Relaxed crystal structures

LiCrO2 (P63mc), relaxed in r2SCAN+rVV10:
{"group": "P6_3mc", "cell": {"a": 2.863, "c": 9.773}, "sites": [["Cr", "2b", "1/3", "2/3", 0], ["Li", "2b", "1/3", "2/3", 0.741], ["O", "2a", 0, 0, 0.114], ["O", "2b", "1/3", "2/3", 0.3874]]}

LiCrO2 (R3m), relaxed in r2SCAN+rVV10:
{"group": "R3m", "cell": {"a": 2.87, "c": 43.636}, "sites": [["Cr", "3a", 0, 0, 0.3333], ["Cr", "3a", 0, 0, 0.7785], ["Cr", "3a", 0, 0, 0.557], ["Li", "3a", 0, 0, 0.7208], ["Li", "3a", 0, 0, 0.4993], ["Li", "3a", 0, 0, 0.9446], ["O", "3a", 0, 0, 0.6417], ["O", "3a", 0, 0, 0.0253], ["O", "3a", 0, 0, 0.4199], ["O", "3a", 0, 0, 0.1372], ["O", "3a", 0, 0, 0.8651], ["O", "3a", 0, 0, 0.249]]}

Li2CrMoO4 (Pmc21), relaxed in r2SCAN+rVV10:
{"group": "Pmc2_1", "cell": {"a": 2.826, "b": 4.91, "c": 10.254}, "sites": [["Cr", "2a", 0, 0.3901, 0], ["Mo", "2b", 0.5, 0.8346, -0.0068], ["Li", "2a", 0, 0.324, 0.751], ["Li", "2b", 0.5, 0.8062, 0.7283], ["O", "2a", 0, 0.0341, 0.1121], ["O", "2b", 0.5, 0.5169, 0.123], ["O", "2a", 0, 0.6773, 0.862], ["O", "2b", 0.5, 0.2045, 0.8939]]}
